Relaxed structures from a DFT study of the reaction O-H* + SiMe3(OEt) → O-SiMe3* + EtOH (first ligand exchange) on α-cristobalite SiO2(101) with 4.9 single silanols per nm²

They can include metastable forms and reference structures, such as a clean host or a free molecule. Learned potentials proposed many of the starting structures, and made any amorphous part.

A slab (C5H30O65Si33), relaxed in r2SCAN+rVV10 with the first 40 atoms held:
133
Lattice="12.8567 0 0 -2.0524 12.6918 0 0 0 25" pbc="T T F"
H 7.08 2.814 6
H 3.353 5.987 6
H -0.375 9.16 6
H 8.755 12.333 6
H 1.73 0.184 6.474
H 10.859 3.357 6.474
H 7.132 6.53 6.474
H 3.405 9.703 6.474
O 5.86 1.102 7.332
O 2.133 4.275 7.332
O 11.262 7.448 7.332
O 7.535 10.621 7.332
Si 6.589 2.542 7.355
Si 2.862 5.715 7.355
Si -0.866 8.888 7.355
Si 8.264 12.061 7.355
Si 2.254 0.295 7.843
O 9.267 0.518 7.774
Si 11.383 3.467 7.843
O 5.539 3.691 7.774
Si 7.656 6.64 7.843
O 1.812 6.864 7.774
Si 3.929 9.813 7.843
O 10.941 10.037 7.774
O 0 2.816 7.898
O 9.129 5.989 7.898
O 5.402 9.162 7.898
O 1.675 12.335 7.898
Si 5.232 0.017 8.345
O 2.383 1.84 8.29
Si 1.505 3.19 8.345
O 11.512 5.013 8.29
Si 10.634 6.363 8.345
O 7.785 8.186 8.29
Si 6.907 9.536 8.345
O 4.058 11.358 8.29
O 7.806 2.577 8.414
O 4.078 5.75 8.414
O 0.351 8.923 8.414
O 9.481 12.096 8.414
Si 10.775 11.238 8.849
Si 9.107 1.721 8.852
O 10.408 2.677 8.863
Si 5.377 4.892 8.856
O 6.681 5.846 8.864
Si 1.65 8.067 8.856
O 2.955 9.018 8.864
O -0.774 12.188 8.866
O 5.276 0.641 9.83
O 1.536 3.82 9.828
O 10.665 7.002 9.824
O 6.922 10.17 9.826
O 10.529 10.668 10.341
O 8.927 1.158 10.354
O 5.179 4.332 10.361
O 1.449 7.525 10.368
O 0.09 2.135 11.236
O 9.185 5.331 11.21
O 1.739 11.671 11.216
Si 4.605 0.381 11.271
Si 0.871 3.555 11.268
Si 9.982 6.74 11.255
O 5.474 8.501 11.251
Si 6.254 9.925 11.269
O 3.59 1.6 11.581
O -0.15 4.762 11.601
O 8.966 7.946 11.592
O 5.238 11.127 11.611
Si 9.387 1.371 11.893
Si 5.639 4.526 11.904
Si 1.898 7.724 11.913
Si 11.032 10.845 11.867
O -0.354 10.21 12.028
O 10.86 0.763 12.15
O 7.12 3.934 12.142
O 3.375 7.124 12.158
O 9.503 2.937 12.278
O 5.733 6.089 12.306
O -1.695 12.402 12.283
O 5.747 0.381 12.413
Si 12.413 1.109 12.381
O 2.024 3.565 12.402
Si 8.666 4.312 12.367
O 11.134 6.731 12.392
Si 4.925 7.482 12.392
O 1.994 9.277 12.352
O 7.423 9.937 12.387
Si 1.164 10.671 12.358
Si 3.348 2.694 12.749
Si -0.394 5.879 12.748
Si 8.73 9.06 12.744
O 8.327 0.598 12.827
O 4.601 3.716 12.845
O 0.856 6.902 12.845
O 10.007 10.051 12.841
Si 5.041 12.245 12.778
O 1.317 11.481 13.747
O -0.199 1.804 13.838
O 8.891 5.036 13.816
O 5.125 8.188 13.852
O 3.018 1.924 14.145
H 3.316 1.004 14.201
H 0.708 1.75 14.173
H -0.414 4.221 14.25
H 9.789 4.979 14.169
O -0.714 5.134 14.163
H 8.67 7.399 14.237
H 6.036 8.222 14.176
O 8.38 8.315 14.151
H 4.779 10.577 14.227
O 4.917 11.531 14.224
H -1.203 8.496 14.453
H 1.264 10.956 14.591
H 2.525 8.802 14.905
H -1.349 11.521 15.009
C -1.216 8.311 15.53
H -0.717 7.358 15.719
H 10.595 8.206 15.83
C 2.162 8.972 15.922
O 1.125 9.966 15.853
C -1.284 11.335 16.084
H 1.743 8.025 16.279
Si -0.427 9.727 16.439
H 3.672 10.402 16.465
H 10.552 11.33 16.476
H -0.753 12.174 16.54
H 4.096 8.717 16.81
C 3.283 9.445 16.817
H 2.936 9.571 17.844
C -0.327 9.368 18.265
H 0.268 8.474 18.466
H -1.323 9.195 18.681
H 0.123 10.2 18.81

A slab (C5H30O65Si33), relaxed in r2SCAN+rVV10 with the first 40 atoms held:
133
Lattice="12.8567 0 0 -2.0524 12.6918 0 0 0 25" pbc="T T F"
H 7.08 2.814 6
H 3.353 5.987 6
H -0.375 9.16 6
H 8.755 12.333 6
H 1.73 0.184 6.474
H 10.859 3.357 6.474
H 7.132 6.53 6.474
H 3.405 9.703 6.474
O 5.86 1.102 7.332
O 2.133 4.275 7.332
O 11.262 7.448 7.332
O 7.535 10.621 7.332
Si 6.589 2.542 7.355
Si 2.862 5.715 7.355
Si -0.866 8.888 7.355
Si 8.264 12.061 7.355
Si 2.254 0.295 7.843
O 9.267 0.518 7.774
Si 11.383 3.467 7.843
O 5.539 3.691 7.774
Si 7.656 6.64 7.843
O 1.812 6.864 7.774
Si 3.929 9.813 7.843
O 10.941 10.037 7.774
O 0 2.816 7.898
O 9.129 5.989 7.898
O 5.402 9.162 7.898
O 1.675 12.335 7.898
Si 5.232 0.017 8.345
O 2.383 1.84 8.29
Si 1.505 3.19 8.345
O 11.512 5.013 8.29
Si 10.634 6.363 8.345
O 7.785 8.186 8.29
Si 6.907 9.536 8.345
O 4.058 11.358 8.29
O 7.806 2.577 8.414
O 4.078 5.75 8.414
O 0.351 8.923 8.414
O 9.481 12.096 8.414
Si 9.105 1.719 8.855
O 10.408 2.674 8.863
Si 5.376 4.892 8.856
O 6.68 5.846 8.864
Si 1.647 8.065 8.85
O 2.953 9.017 8.866
Si 10.781 11.239 8.85
O -0.773 12.194 8.864
O 5.263 0.66 9.82
O 1.546 3.833 9.821
O 10.641 6.999 9.829
O 6.935 10.155 9.832
O 1.413 7.501 10.346
O 8.922 1.149 10.357
O 5.172 4.337 10.361
O 10.597 10.673 10.352
O 0.092 2.155 11.213
O 1.788 11.672 11.249
Si 4.608 0.407 11.265
Si 0.872 3.574 11.257
O 9.194 5.344 11.264
Si 9.986 6.757 11.282
O 5.462 8.534 11.303
Si 6.283 9.931 11.287
O 3.573 1.601 11.594
O -0.153 4.774 11.587
O 8.983 7.971 11.637
O 5.284 11.16 11.601
Si 9.407 1.361 11.891
Si 5.645 4.527 11.9
Si 1.917 7.674 11.873
Si 11.091 10.881 11.879
O 3.387 7.04 12.039
O 10.884 0.758 12.126
O 7.118 3.91 12.114
O -0.297 10.254 12.112
O 9.505 2.927 12.27
O 5.748 6.085 12.32
O 2.05 9.231 12.298
O -1.64 12.445 12.269
O 5.777 0.445 12.38
Si 12.43 1.13 12.363
O 2.02 3.582 12.396
Si 8.657 4.297 12.386
O 11.162 6.752 12.393
Si 4.908 7.461 12.39
O 7.443 9.932 12.409
Si 1.252 10.638 12.378
Si 3.341 2.715 12.747
Si -0.382 5.881 12.749
O 4.604 3.717 12.843
O 0.886 6.886 12.843
Si 8.786 9.102 12.788
O 10.044 10.117 12.841
Si 5.046 12.276 12.753
O 8.376 0.565 12.852
O -0.203 1.837 13.819
O 1.549 11.372 13.797
O 8.806 4.961 13.862
O 5.076 8.059 13.891
H 5.077 9.013 14.028
H 0.699 1.79 14.165
O 3 1.963 14.154
H -0.453 4.195 14.215
O -0.686 5.13 14.161
H 9.702 5.089 14.197
O 4.772 11.522 14.173
H 3.342 1.066 14.255
O 8.656 8.445 14.259
H 8.091 7.673 14.351
H 3.834 11.518 14.404
H -1.071 8.459 14.462
H 1.41 10.824 14.623
H 2.543 8.62 14.86
H -1.149 11.494 14.989
C -1.118 8.287 15.541
H -0.655 7.32 15.751
H 10.68 8.214 15.797
C 2.214 8.782 15.89
O 1.265 9.866 15.878
C -1.101 11.32 16.067
H 1.718 7.862 16.217
H 10.731 11.352 16.446
Si -0.309 9.684 16.45
H 3.88 10.028 16.456
H -0.549 12.147 16.52
H 4.117 8.302 16.743
C 3.386 9.111 16.783
H 3.064 9.245 17.816
C -0.23 9.352 18.282
H 0.323 8.435 18.499
H -1.234 9.23 18.696
H 0.255 10.171 18.815

A slab (C5H30O65Si33), relaxed in r2SCAN+rVV10 with the first 40 atoms held:
133
Lattice="12.8567 0 0 -2.0524 12.6918 0 0 0 25" pbc="T T F"
H 7.08 2.814 6
H 3.353 5.987 6
H -0.375 9.16 6
H 8.755 12.333 6
H 1.73 0.184 6.474
H 10.859 3.357 6.474
H 7.132 6.53 6.474
H 3.405 9.703 6.474
O 5.86 1.102 7.332
O 2.133 4.275 7.332
O 11.262 7.448 7.332
O 7.535 10.621 7.332
Si 6.589 2.542 7.355
Si 2.862 5.715 7.355
Si -0.866 8.888 7.355
Si 8.264 12.061 7.355
Si 2.254 0.295 7.843
O 9.267 0.518 7.774
Si 11.383 3.467 7.843
O 5.539 3.691 7.774
Si 7.656 6.64 7.843
O 1.812 6.864 7.774
Si 3.929 9.813 7.843
O 10.941 10.037 7.774
O 0 2.816 7.898
O 9.129 5.989 7.898
O 5.402 9.162 7.898
O 1.675 12.335 7.898
Si 5.232 0.017 8.345
O 2.383 1.84 8.29
Si 1.505 3.19 8.345
O 11.512 5.013 8.29
Si 10.634 6.363 8.345
O 7.785 8.186 8.29
Si 6.907 9.536 8.345
O 4.058 11.358 8.29
O 7.806 2.577 8.414
O 4.078 5.75 8.414
O 0.351 8.923 8.414
O 9.481 12.096 8.414
Si 9.107 1.719 8.853
O 10.406 2.678 8.863
Si 5.379 4.893 8.854
O 6.681 5.849 8.863
Si 1.65 8.065 8.852
O 2.952 9.021 8.863
Si 10.779 11.237 8.852
O -0.775 12.192 8.864
O 5.223 0.652 9.832
O 1.515 3.843 9.815
O 10.65 7.004 9.825
O 6.936 10.181 9.82
O 1.46 7.483 10.347
O 10.576 10.657 10.347
O 8.934 1.145 10.354
O 5.202 4.331 10.36
O 0.055 2.189 11.244
O 5.443 8.54 11.224
Si 4.561 0.446 11.288
Si 0.835 3.609 11.253
O 9.171 5.368 11.254
Si 9.969 6.779 11.264
Si 6.244 9.948 11.251
O 1.708 11.73 11.299
O 3.578 1.677 11.638
O -0.187 4.82 11.572
O 8.959 7.995 11.587
O 5.235 11.168 11.565
Si 9.394 1.371 11.892
Si 5.656 4.563 11.899
Si 1.92 7.714 11.884
Si 11.047 10.876 11.882
O 3.392 7.11 12.15
O -0.349 10.241 12.129
O 10.864 0.775 12.178
O 7.12 3.948 12.186
O 2.034 9.283 12.236
O -1.678 12.444 12.235
O 9.496 2.941 12.252
O 5.779 6.134 12.258
O 5.741 0.437 12.4
Si 12.421 1.139 12.387
O 1.995 3.652 12.371
Si 8.673 4.32 12.391
O 11.123 6.796 12.399
Si 4.936 7.505 12.37
O 7.391 9.963 12.392
Si 1.187 10.65 12.397
Si -0.406 5.931 12.733
Si 8.719 9.109 12.741
Si 5.02 12.268 12.734
O 8.327 0.595 12.829
Si 3.315 2.807 12.78
O 4.595 3.803 12.85
O 0.863 6.928 12.828
O 9.982 10.113 12.835
O -0.163 1.804 13.848
O 5.165 8.209 13.826
O 8.926 4.983 13.862
O 1.342 11.259 13.892
O -0.754 5.194 14.145
H 0.754 1.769 14.161
O 2.935 2.17 14.208
H 9.846 4.965 14.164
H 6.073 8.18 14.16
O 8.37 8.376 14.154
H 4.928 10.584 14.211
O 4.744 11.529 14.155
H 2.2 11.617 14.15
H -0.339 4.341 14.315
H 8.762 7.512 14.317
H 6.266 1.701 14.481
H 3.62 1.737 14.781
H 5.24 3.73 15.513
C 6.055 1.74 15.551
O 4.777 1.104 15.741
H 6.988 3.657 15.755
C 6.039 3.18 16.014
H 0.188 12.257 16.014
H 6.831 1.158 16.061
H 2.794 10.626 16.255
H 4.237 11.368 16.948
C 2.509 0.049 16.955
H 2.021 1.026 16.992
Si 4.352 0.217 17.099
H 5.896 3.258 17.092
C 3.157 11.256 17.068
H 0.055 12.135 17.77
H 2.979 10.723 18.005
C 4.846 1.14 18.643
H 5.926 1.295 18.701
H 4.36 2.116 18.704
H 4.554 0.567 19.527

A slab (C5H30O65Si33), relaxed in r2SCAN+rVV10 with the first 40 atoms held:
133
Lattice="12.8567 0 0 -2.0524 12.6918 0 0 0 25" pbc="T T F"
H 7.08 2.814 6
H 3.353 5.987 6
H -0.375 9.16 6
H 8.755 12.333 6
H 1.73 0.184 6.474
H 10.859 3.357 6.474
H 7.132 6.53 6.474
H 3.405 9.703 6.474
O 5.86 1.102 7.332
O 2.133 4.275 7.332
O 11.262 7.448 7.332
O 7.535 10.621 7.332
Si 6.589 2.542 7.355
Si 2.862 5.715 7.355
Si -0.866 8.888 7.355
Si 8.264 12.061 7.355
Si 2.254 0.294 7.843
O 9.266 0.518 7.774
Si 11.383 3.467 7.843
O 5.539 3.691 7.774
Si 7.656 6.64 7.843
O 1.812 6.864 7.774
Si 3.929 9.813 7.843
O 10.942 10.037 7.774
O 0 2.816 7.898
O 9.129 5.989 7.898
O 5.402 9.162 7.898
O 1.675 12.335 7.898
Si 5.232 0.017 8.345
O 2.383 1.84 8.29
Si 1.505 3.19 8.345
O 11.512 5.013 8.29
Si 10.634 6.363 8.345
O 7.785 8.186 8.29
Si 6.907 9.536 8.345
O 4.058 11.358 8.29
O 7.806 2.577 8.414
O 4.078 5.75 8.414
O 0.351 8.923 8.414
O 9.48 12.096 8.414
Si 9.107 1.721 8.853
O 10.409 2.676 8.863
Si 5.377 4.891 8.854
O 6.679 5.848 8.863
Si 1.649 8.064 8.852
O 2.953 9.018 8.866
Si 10.779 11.239 8.853
O -0.774 12.192 8.865
O 5.261 0.656 9.822
O 1.543 3.832 9.822
O 10.664 7.009 9.821
O 6.896 10.166 9.832
O 1.437 7.491 10.349
O 8.931 1.158 10.356
O 5.187 4.31 10.35
O 10.574 10.675 10.354
O 0.109 2.148 11.229
O 9.173 5.36 11.214
Si 4.599 0.418 11.268
Si 0.875 3.576 11.261
Si 9.981 6.763 11.256
O 5.458 8.55 11.326
Si 6.251 9.963 11.297
O 1.757 11.695 11.254
O 3.574 1.627 11.582
O -0.158 4.773 11.586
O 8.981 7.981 11.592
O 5.26 11.188 11.642
Si 9.413 1.389 11.886
Si 5.657 4.529 11.886
Si 1.913 7.688 11.884
Si 11.067 10.865 11.885
O 10.883 0.776 12.138
O 7.132 3.924 12.136
O 3.38 7.063 12.111
O -0.319 10.24 12.097
O 9.532 2.959 12.25
O 5.766 6.097 12.246
O 2.032 9.249 12.28
O -1.665 12.426 12.289
O 5.757 0.459 12.391
Si 12.433 1.127 12.378
O 2.024 3.603 12.4
Si 8.674 4.321 12.362
O 11.136 6.745 12.391
Si 4.916 7.462 12.404
O 7.446 9.979 12.388
Si 1.225 10.648 12.372
Si 3.348 2.735 12.743
Si -0.395 5.886 12.74
Si 8.746 9.093 12.749
O 8.365 0.629 12.846
O 4.612 3.739 12.838
O 0.862 6.901 12.837
O 10.03 10.078 12.849
Si 5.044 12.324 12.787
O -0.189 1.832 13.832
O 8.896 5.026 13.818
O 1.498 11.371 13.798
O 5.029 8.054 13.91
O 3.008 1.984 14.15
H 0.717 1.784 14.17
H -0.421 4.216 14.229
H 9.797 4.98 14.167
O -0.713 5.134 14.152
H 8.672 7.432 14.244
H 5.901 8.323 14.22
O 8.407 8.356 14.159
H 3.386 1.104 14.273
O 4.863 11.68 14.261
H 3.984 11.331 14.439
H -1.286 8.487 14.47
H 1.361 10.805 14.608
H 2.571 8.646 14.799
H -1.16 11.513 15.087
C -1.27 8.277 15.542
H -0.832 7.288 15.691
C 2.144 8.687 15.803
O 1.189 9.766 15.819
H 10.549 8.238 15.88
H 1.627 7.737 15.976
C -1.117 11.284 16.155
Si -0.357 9.615 16.452
H 10.717 11.319 16.537
H 3.748 9.857 16.637
H -0.547 12.075 16.648
H 3.967 8.11 16.759
C 3.232 8.913 16.825
H 2.826 8.937 17.837
C -0.23 9.203 18.265
H 0.282 8.249 18.419
H -1.223 9.114 18.712
H 0.318 9.971 18.814

A slab (C3H24O64Si33), relaxed in r2SCAN+rVV10 with the first 40 atoms held:
124
Lattice="12.8567 0 0 -2.0524 12.6918 0 0 0 25" pbc="T T F"
H 7.08 2.814 6
H 3.353 5.987 6
H -0.375 9.16 6
H 8.755 12.333 6
H 1.73 0.184 6.474
H 10.859 3.357 6.474
H 7.132 6.53 6.474
H 3.405 9.703 6.474
O 5.86 1.102 7.332
O 2.133 4.275 7.332
O 11.262 7.448 7.332
O 7.535 10.621 7.332
Si 6.589 2.542 7.355
Si 2.862 5.715 7.355
Si -0.866 8.888 7.355
Si 8.264 12.061 7.355
Si 2.254 0.295 7.843
O 9.267 0.518 7.774
Si 11.383 3.467 7.843
O 5.539 3.691 7.774
Si 7.656 6.64 7.843
O 1.812 6.864 7.774
Si 3.929 9.813 7.843
O 10.941 10.037 7.774
O 0 2.816 7.898
O 9.129 5.989 7.898
O 5.402 9.162 7.898
O 1.675 12.335 7.898
Si 5.232 0.017 8.345
O 2.383 1.84 8.29
Si 1.505 3.19 8.345
O 11.512 5.013 8.29
Si 10.634 6.363 8.345
O 7.785 8.186 8.29
Si 6.907 9.536 8.345
O 4.058 11.358 8.29
O 7.806 2.577 8.414
O 4.078 5.75 8.414
O 0.351 8.923 8.414
O 9.481 12.096 8.414
Si 10.775 11.238 8.848
Si 9.108 1.72 8.852
O 10.408 2.678 8.862
Si 5.378 4.893 8.854
O 6.681 5.848 8.863
Si 1.649 8.066 8.854
O 2.953 9.019 8.865
O -0.773 12.187 8.866
O 5.252 0.616 9.845
O 1.533 3.832 9.823
O 10.671 7.011 9.819
O 6.924 10.174 9.826
O 10.521 10.664 10.334
O 8.944 1.153 10.355
O 5.194 4.328 10.358
O 1.446 7.499 10.354
O 0.142 2.114 11.235
O 9.214 5.332 11.206
Si 4.622 0.382 11.311
Si 0.88 3.555 11.265
Si 9.998 6.747 11.254
O 5.474 8.516 11.251
Si 6.267 9.93 11.275
O 1.764 11.669 11.331
O 3.614 1.605 11.636
O -0.171 4.732 11.613
O 8.973 7.943 11.595
O 5.261 11.141 11.626
Si 9.43 1.371 11.886
Si 5.68 4.537 11.891
Si 1.924 7.676 11.891
Si 11.05 10.826 11.851
O -0.342 10.168 11.972
O 10.902 0.759 12.138
O 7.154 3.929 12.127
O 3.403 7.072 12.103
O 9.545 2.939 12.261
O 5.788 6.102 12.278
O 2.02 9.227 12.334
O -1.653 12.379 12.273
O 5.785 0.401 12.433
Si 12.458 1.088 12.378
O 2.047 3.602 12.384
Si 8.7 4.308 12.361
O 11.158 6.751 12.383
Si 4.939 7.472 12.375
O 7.437 9.93 12.391
Si 1.161 10.599 12.387
Si -0.392 5.871 12.745
O 8.374 0.608 12.832
Si 3.37 2.749 12.755
O 4.637 3.748 12.845
O 0.891 6.851 12.83
Si 8.747 9.057 12.751
O 10.024 10.049 12.834
Si 5.084 12.264 12.789
O -0.15 1.773 13.838
O 8.923 5.022 13.812
O 5.087 8.159 13.845
O 1.226 11.249 13.859
H 0.769 1.771 14.144
O 3 2.057 14.186
H 9.823 4.971 14.164
O -0.751 5.168 14.171
H 5.981 8.215 14.206
O 8.424 8.326 14.168
O 4.977 11.577 14.248
H -0.384 4.292 14.338
H 8.71 7.41 14.266
H 4.681 10.662 14.291
H 3.462 1.246 14.416
H 0.065 8.462 14.728
H -1.258 9.624 14.884
C -0.31 9.3 15.321
Si 0.936 10.678 15.405
H 2.977 9.291 15.465
H -0.624 12.535 15.891
C 2.548 10.071 16.101
H 3.274 10.882 16.189
H -0.519 8.921 16.325
C 0.266 12.12 16.371
H 3.049 0.232 16.49
H 2.408 9.639 17.095
H -0.024 11.803 17.376

A slab (C3H24O64Si33), relaxed in r2SCAN+rVV10 with the first 40 atoms held:
124
Lattice="12.8567 0 0 -2.0524 12.6918 0 0 0 25" pbc="T T F"
H 7.08 2.814 6
H 3.353 5.987 6
H -0.375 9.16 6
H 8.755 12.333 6
H 1.73 0.184 6.474
H 10.859 3.357 6.474
H 7.132 6.53 6.474
H 3.405 9.703 6.474
O 5.86 1.102 7.332
O 2.133 4.275 7.332
O 11.262 7.448 7.332
O 7.535 10.621 7.332
Si 6.589 2.542 7.355
Si 2.862 5.715 7.355
Si -0.866 8.888 7.355
Si 8.264 12.061 7.355
Si 2.254 0.295 7.843
O 9.267 0.518 7.774
Si 11.383 3.467 7.843
O 5.539 3.691 7.774
Si 7.656 6.64 7.843
O 1.812 6.864 7.774
Si 3.929 9.813 7.843
O 10.941 10.037 7.774
O 0 2.816 7.898
O 9.129 5.989 7.898
O 5.402 9.162 7.898
O 1.675 12.335 7.898
Si 5.232 0.017 8.345
O 2.383 1.84 8.29
Si 1.505 3.19 8.345
O 11.512 5.013 8.29
Si 10.634 6.363 8.345
O 7.785 8.186 8.29
Si 6.907 9.536 8.345
O 4.058 11.358 8.29
O 7.806 2.577 8.414
O 4.078 5.75 8.414
O 0.351 8.923 8.414
O 9.481 12.096 8.414
Si 9.107 1.722 8.849
O 10.408 2.678 8.863
Si 5.377 4.89 8.852
O 6.679 5.848 8.863
Si 1.65 8.064 8.854
O 2.952 9.02 8.864
Si 10.78 11.238 8.854
O -0.774 12.194 8.864
O 5.253 0.66 9.821
O 1.526 3.832 9.823
O 10.661 7.012 9.819
O 6.894 10.166 9.833
O 5.189 4.296 10.342
O 8.93 1.156 10.351
O 1.456 7.493 10.354
O 10.588 10.676 10.358
O 0.052 2.186 11.241
O 9.148 5.39 11.22
O 1.726 11.696 11.232
Si 4.567 0.42 11.255
Si 0.845 3.599 11.261
Si 9.966 6.788 11.251
O 5.431 8.56 11.315
Si 6.234 9.966 11.292
O 3.545 1.632 11.571
O -0.169 4.812 11.584
O 8.969 8.015 11.567
O 5.247 11.202 11.624
Si 9.389 1.408 11.882
Si 5.648 4.528 11.879
Si 1.915 7.703 11.895
Si 11.05 10.893 11.897
O 10.847 0.784 12.174
O 9.522 2.98 12.228
O 7.122 3.929 12.151
O 5.759 6.1 12.214
O 3.378 7.084 12.156
O -0.335 10.287 12.152
O 2.033 9.272 12.264
O -1.692 12.46 12.271
O 5.712 0.446 12.393
Si 12.399 1.153 12.388
O 2 3.612 12.395
Si 8.663 4.34 12.362
O 11.114 6.783 12.389
Si 4.923 7.469 12.41
O 7.415 9.984 12.398
Si 1.215 10.656 12.373
Si 3.325 2.743 12.732
Si -0.415 5.924 12.738
Si 8.731 9.111 12.739
O 8.311 0.672 12.833
O 4.593 3.743 12.826
O 0.847 6.93 12.836
O 9.999 10.111 12.846
Si 5.014 12.329 12.767
O -0.216 1.844 13.847
O 8.901 5.028 13.824
O 1.458 11.348 13.834
O 5.123 8.046 13.911
O 2.991 1.993 14.141
O -0.767 5.184 14.146
O 8.397 8.349 14.139
H 3.319 1.092 14.243
H 0.694 1.807 14.176
H 9.811 4.994 14.151
H 8.704 7.44 14.238
H 6.033 8.188 14.199
H 2.35 11.245 14.189
O 4.775 11.646 14.2
H -0.408 4.3 14.285
H 7.724 12.052 14.93
H 7.445 10.377 15.42
H 7.62 1.536 15.712
C 7.235 11.418 15.675
Si 5.409 11.761 15.742
C 7.127 0.797 16.348
H 6.057 1.018 16.347
H 4.609 9.498 16.294
H 7.702 11.621 16.642
C 4.498 10.488 16.741
H 3.43 10.711 16.795
H 7.493 0.942 17.367
H 4.876 10.442 17.765

A slab (C3H24O64Si33), relaxed in r2SCAN+rVV10 with the first 40 atoms held:
124
Lattice="12.8567 0 0 -2.0524 12.6918 0 0 0 25" pbc="T T F"
H 7.08 2.814 6
H 3.353 5.987 6
H -0.375 9.16 6
H 8.755 12.333 6
H 1.73 0.184 6.474
H 10.859 3.357 6.474
H 7.132 6.53 6.474
H 3.405 9.703 6.474
O 5.86 1.102 7.332
O 2.133 4.275 7.332
O 11.262 7.448 7.332
O 7.535 10.621 7.332
Si 6.589 2.542 7.355
Si 2.862 5.715 7.355
Si -0.866 8.888 7.355
Si 8.264 12.061 7.355
Si 2.254 0.295 7.843
O 9.267 0.518 7.774
Si 11.383 3.467 7.843
O 5.539 3.691 7.774
Si 7.656 6.64 7.843
O 1.812 6.864 7.774
Si 3.929 9.813 7.843
O 10.941 10.037 7.774
O 0 2.816 7.898
O 9.129 5.989 7.898
O 5.402 9.162 7.898
O 1.675 12.335 7.898
Si 5.232 0.017 8.345
O 2.383 1.84 8.29
Si 1.505 3.19 8.345
O 11.512 5.013 8.29
Si 10.634 6.363 8.345
O 7.785 8.186 8.29
Si 6.907 9.536 8.345
O 4.058 11.358 8.29
O 7.806 2.577 8.414
O 4.078 5.75 8.414
O 0.351 8.923 8.414
O 9.481 12.096 8.414
Si 9.108 1.722 8.847
O 10.408 2.678 8.863
Si 5.377 4.89 8.853
O 6.679 5.848 8.864
Si 1.649 8.065 8.854
O 2.953 9.019 8.864
Si 10.78 11.239 8.853
O -0.774 12.193 8.864
O 5.261 0.654 9.824
O 1.531 3.831 9.824
O 10.658 7.01 9.821
O 6.895 10.162 9.835
O 8.932 1.15 10.346
O 5.19 4.295 10.344
O 1.444 7.498 10.353
O 10.584 10.676 10.356
O 0.065 2.173 11.234
O 9.156 5.379 11.223
O 1.746 11.673 11.226
Si 4.58 0.402 11.259
Si 0.856 3.587 11.262
Si 9.971 6.779 11.256
O 5.454 8.538 11.317
Si 6.244 9.951 11.297
O 3.551 1.606 11.579
O -0.162 4.796 11.591
O 8.973 8.002 11.586
O 5.247 11.175 11.641
Si 9.398 1.397 11.875
Si 5.653 4.515 11.881
Si 1.917 7.692 11.892
Si 11.057 10.886 11.891
O 7.129 3.915 12.145
O 3.381 7.065 12.121
O -0.328 10.273 12.129
O 10.857 0.771 12.158
O 9.532 2.968 12.224
O 5.761 6.083 12.232
O 2.038 9.257 12.281
O -1.678 12.451 12.273
O 5.721 0.424 12.403
Si 12.407 1.142 12.381
O 2.012 3.595 12.394
Si 8.67 4.326 12.362
O 11.125 6.771 12.39
Si 4.92 7.452 12.404
O 7.426 9.979 12.402
Si 1.219 10.642 12.366
Si 3.333 2.722 12.735
Si -0.408 5.911 12.742
Si 8.741 9.107 12.75
O 8.322 0.658 12.821
O 4.603 3.719 12.826
O 0.857 6.914 12.838
O 10.011 10.107 12.846
Si 5.028 12.313 12.776
O -0.216 1.838 13.84
O 8.903 5.006 13.827
O 1.431 11.351 13.825
O 5.07 8.035 13.907
O 3.003 1.974 14.146
H 3.291 1.057 14.229
H 0.69 1.8 14.175
H 9.813 4.975 14.155
O -0.759 5.173 14.152
H 5.96 8.229 14.223
O 8.416 8.372 14.164
H 2.317 11.269 14.198
O 4.811 11.641 14.216
H -0.411 4.284 14.285
H 8.717 7.464 14.279
H 9.387 0.296 15.505
H 8.06 1.443 15.684
Si 5.188 11.799 15.83
H 6.816 9.939 15.878
C 8.46 0.494 16.048
H 5.18 9.367 16.238
H 5.184 0.406 16.297
C 5.889 10.18 16.405
H 2.856 11.372 16.582
C 3.581 12.183 16.693
H 8.71 0.619 17.104
H 6.118 10.213 17.473
H 3.734 12.332 17.764
